Relaxed structures: Fm-3m Ag(110) on P21/m ZrS3(001)

3 cells of Ag(110) on 2 of ZrS3(001), with [1-1-2] along [100]; the film is strained by +2.9% and +2.9% in the plane and −1.8% along its normal. The learned potential PET-MAD placed the film on the substrate, for up to three pairs of terminations. DFT then relaxed up to 6 Å on each side of the interface, with the rest of the substrate held and the rest of the film rigid, and the same atoms of each slab alone.

The strained slab of Fm-3m Ag(110) alone (Ag24), relaxed in r2SCAN+rVV10:
24
Lattice="0 5.1429 0 -7.2734 0 0 0 0 23.04" pbc="T T F"
Ag -5.442 1.272 6.676
Ag -0.593 2.986 6.676
Ag -3.018 4.7 6.676
Ag -0.592 0.415 7.924
Ag -3.016 2.129 7.924
Ag -5.441 3.843 7.924
Ag -5.442 1.272 9.429
Ag -0.593 2.986 9.429
Ag -3.017 4.701 9.429
Ag -0.593 0.415 10.802
Ag -3.017 2.129 10.802
Ag -5.442 3.844 10.802
Ag -5.441 1.272 12.233
Ag -0.592 2.986 12.233
Ag -3.017 4.701 12.233
Ag -0.59 0.414 13.617
Ag -3.014 2.128 13.617
Ag -5.439 3.842 13.617
Ag -5.439 1.268 15.11
Ag -0.59 2.983 15.11
Ag -3.014 4.697 15.11
Ag -0.592 0.411 16.364
Ag -3.017 2.125 16.364
Ag -5.441 3.839 16.364
